Relaxed point defects in Zn3TeS3Mg (P3m1)

Each is one defect in a periodic cell, named by the atoms that it adds and removes. Nearby atoms may have rearranged, and its site needn't be the most stable one. Unless it was free, the lattice is the bulk crystal's, which may come from another functional.

One Te vacancy (Mg7S21Te6Zn21, charge -1, atomic moments summing to 0.5 μB), loosely relaxed in r2SCAN+rVV10:
55
Lattice="-7.9549 -6.8892 0 -9.9437 3.4446 0 0 0 -12.9937" pbc="T T T"
Zn -9.328 -3.721 -12.955
Zn -3.999 -0.107 -12.966
Zn -6.622 -3.652 -12.943
Zn -13.765 -3.326 -12.948
Zn -8.114 0.213 -12.941
Zn -7.927 -5.719 -11.994
Te -11.733 -4.598 -11.989
Te -9.989 -1.291 -11.971
Te -6.125 -1.191 -11.97
Te -14.116 -0.942 -11.981
Te -1.784 -0.948 -11.933
Te -7.996 2.596 -11.922
Zn -7.939 -4.761 -9.449
Zn -11.898 -4.642 -9.343
Zn -13.932 -1.184 -9.342
Zn -9.939 -1.202 -9.332
Zn -5.985 -1.198 -9.328
Zn -2.007 -1.215 -9.332
Zn -7.917 2.257 -9.319
S -13.873 -3.484 -8.615
S -9.902 -3.513 -8.647
S -5.994 -3.505 -8.642
S -11.941 -0.068 -8.621
S -3.997 -0.059 -8.617
S -7.961 -0.041 -8.616
S -9.94 3.316 -8.562
Zn -13.902 -3.479 -6.262
Zn -9.928 -3.497 -6.299
Zn -5.984 -3.487 -6.297
Zn -11.941 -0.038 -6.263
Zn -7.959 -0.029 -6.264
Zn -3.987 -0.045 -6.267
Zn -9.935 3.378 -6.238
S -11.911 -4.63 -5.551
S -7.951 -4.641 -5.602
S -13.933 -1.178 -5.552
S -9.947 -1.191 -5.56
S -5.978 -1.189 -5.554
S -2 -1.189 -5.551
S -7.926 2.26 -5.536
Mg -7.955 -4.667 -3.151
Mg -11.894 -4.609 -3.066
Mg -9.934 -1.169 -3.077
Mg -6.005 -1.166 -3.071
Mg -13.958 -1.133 -3.07
Mg -1.921 -1.106 -3.076
Mg -7.993 2.36 -3.052
S -7.951 -6.865 -2.254
S -9.891 -3.468 -2.299
S -6.028 -3.461 -2.289
S -13.879 -3.436 -2.298
S -11.936 0.008 -2.334
S -7.976 0.04 -2.288
S -3.989 -0.038 -2.312
Zn -11.937 0.115 -0.014

Mg in place of one Te atom (Mg8S21Te6Zn21, charge -4), loosely relaxed in r2SCAN+rVV10:
56
Lattice="-7.9549 -6.8892 0 -9.9437 3.4446 0 0 0 -12.9937" pbc="T T T"
Zn -9.603 -3.734 -12.927
Zn -4.056 -0.021 -12.861
Zn -11.978 0.125 -12.853
Zn -7.983 0.095 -12.84
Mg -7.02 -3.88 -11.985
Te -12.014 -4.507 -11.94
Te -6.051 -1.296 -11.863
Te -9.996 -1.222 -11.899
Te -1.843 -0.889 -11.92
Te -14.054 -1.031 -11.796
Te -8.074 2.388 -11.802
Zn -8.033 -4.655 -9.756
Zn -11.984 -4.468 -9.302
Zn -9.939 -1.106 -9.28
Zn -1.947 -1.09 -9.278
Zn -13.927 -1.062 -9.208
Zn -5.931 -1.125 -9.243
Zn -7.967 2.306 -9.247
S -10.02 -3.36 -8.561
S -11.91 0.058 -8.558
S -3.958 0.077 -8.625
S -13.957 -3.39 -8.493
S -7.937 0.009 -8.509
S -9.954 3.411 -8.469
S -5.838 -3.317 -8.41
Zn -9.92 -3.383 -6.255
Zn -4.002 0.015 -6.306
Zn -7.964 -6.856 -6.163
Zn -11.979 0.013 -6.223
Zn -7.979 0.116 -6.183
Zn -13.931 -3.402 -6.148
Zn -5.913 -3.377 -6.128
S -11.882 -4.6 -5.628
S -7.945 -4.533 -5.537
S -9.958 -1.059 -5.501
S -2.061 -1.143 -5.527
S -5.985 -1.021 -5.488
S -13.9 -1.136 -5.383
S -7.964 2.378 -5.393
Mg -11.597 -4.77 -3.221
Mg -7.913 -4.514 -3.062
Mg -2.135 -1.278 -3.078
Mg -9.992 -1.055 -3.031
Mg -6.09 -0.969 -3.026
Mg -14.092 -1.33 -2.835
Mg -7.951 2.588 -2.824
S -13.557 -3.718 -2.545
S -0.259 0.027 -2.461
S -9.898 -3.338 -2.405
S -6.005 -3.242 -2.382
S -12.047 -0.072 -2.204
S -4.004 -0.052 -2.217
S -8.065 0.19 -2.215
Zn -15.984 -2.087 -0.848
Zn -14.009 -3.397 -0.169
Zn -8.283 -5.82 -0.034

Zn in place of one S atom (Mg7S20Te7Zn22, charge +2), relaxed in r2SCAN+rVV10:
56
Lattice="-7.9549 -6.8892 0 -9.9437 3.4446 0 0 0 -12.9937" pbc="T T T"
Te -11.961 -4.605 -11.882
Te -7.952 -4.573 -11.909
Te -9.925 -1.17 -11.88
Te -2.004 -1.16 -11.898
Te -13.919 -1.117 -11.885
Te -5.966 -1.144 -11.894
Te -7.952 2.299 -11.909
Zn -0.005 0.001 -9.942
Zn -11.917 -4.583 -9.272
Zn -7.963 -4.269 -9.304
Zn -2.237 -1.284 -9.291
Zn -13.926 -1.172 -9.278
Zn -5.951 -1.17 -9.275
Zn -9.965 -1.115 -9.273
Zn -7.686 2.127 -9.31
S -13.897 -3.443 -8.571
S -9.976 -3.407 -8.568
S -5.934 -3.444 -8.569
S -11.956 -0.019 -8.571
S -7.939 -0.045 -8.579
S -4 0.011 -8.576
Zn -13.911 -3.421 -6.225
Zn -9.98 -3.447 -6.224
Zn -5.935 -3.433 -6.225
Zn -11.917 -0.024 -6.226
Zn -7.958 -0.035 -6.232
Zn -4.007 0.018 -6.231
Zn -0.007 -0.002 -5.82
S -7.952 -4.592 -5.591
S -9.94 -1.156 -5.551
S -1.992 -1.142 -5.579
S -7.962 2.296 -5.586
S -11.945 -4.591 -5.549
S -13.91 -1.141 -5.548
S -5.965 -1.145 -5.543
Mg -11.934 -4.59 -3.094
Mg -7.956 -4.563 -3.111
Mg -9.94 -1.151 -3.094
Mg -2.008 -1.165 -3.1
Mg -13.912 -1.148 -3.092
Mg -5.967 -1.144 -3.088
Mg -7.929 2.287 -3.106
S -7.953 -6.887 -2.366
S -13.921 -3.443 -2.306
S -9.945 -3.449 -2.309
S -5.963 -3.447 -2.327
S -11.923 -0.002 -2.306
S -7.957 0.004 -2.312
S -3.972 0.001 -2.32
Zn -0.021 -0.002 -0.074
Zn -10.004 -3.46 -0.017
Zn -13.896 -3.391 -0.016
Zn -5.931 -3.423 -0.041
Zn -11.896 -0.054 -0.015
Zn -7.967 -0.038 -0.023
Zn -4.011 0.018 -0.033

Zn in place of one S atom (Mg7S20Te7Zn22, charge -1, atomic moments summing to 0.5 μB), relaxed in r2SCAN+rVV10:
56
Lattice="-7.9549 -6.8892 0 -9.9437 3.4446 0 0 0 -12.9937" pbc="T T T"
Zn -7.969 -6.878 -12.943
Zn -8.049 0.136 -12.861
Zn -14.096 -3.458 -12.841
Te -8.026 -4.499 -12.003
Te -2.091 -1.137 -12.006
Te -11.987 -4.562 -11.92
Te -13.999 -1.088 -11.913
Te -10.03 -1.12 -11.895
Te -6.032 -1.096 -11.914
Te -8.094 2.362 -11.546
Zn -2.201 -1.146 -9.351
Zn -11.896 -4.573 -9.273
Zn -8.037 -4.415 -9.338
Zn -13.972 -1.18 -9.259
Zn -6.006 -1.134 -9.264
Zn -10.037 -1.042 -9.236
Zn -8.188 -6.752 -8.917
S -5.965 -3.402 -8.617
S -9.999 -3.309 -8.598
S -12.052 0.012 -8.593
S -4.092 0.038 -8.583
Zn -8.035 2.34 -8.567
S -13.854 -3.449 -8.533
S -7.977 -0.066 -8.52
Zn -9.46 3.202 -6.543
Zn -9.818 -3.498 -6.279
Zn -5.921 -3.516 -6.284
Zn -3.853 -0.065 -6.26
Zn -11.892 0.002 -6.255
Zn -13.731 -3.491 -6.21
Zn -7.845 -0.129 -6.195
S -7.848 -4.745 -5.652
S -1.8 -1.149 -5.642
S -11.776 -4.646 -5.537
S -13.854 -1.196 -5.537
S -9.886 -1.187 -5.539
S -5.849 -1.238 -5.534
S -7.638 2.126 -5.376
Mg -7.944 -4.642 -3.193
Mg -1.945 -1.137 -3.188
Mg -11.959 -4.575 -3.099
Mg -13.925 -1.173 -3.094
Mg -9.916 -1.138 -3.098
Mg -5.983 -1.132 -3.096
Mg -7.916 2.279 -2.984
S -9.933 -3.454 -2.391
S -5.979 -3.448 -2.386
S -11.93 0.002 -2.388
S -3.966 0.001 -2.387
S -9.924 3.432 -2.285
S -13.917 -3.437 -2.192
S -7.958 -0.005 -2.204
Zn -10.023 -3.398 -0.085
Zn -6.036 -3.384 -0.082
Zn -11.995 0.005 -0.08
Zn -4.058 0.036 -0.079
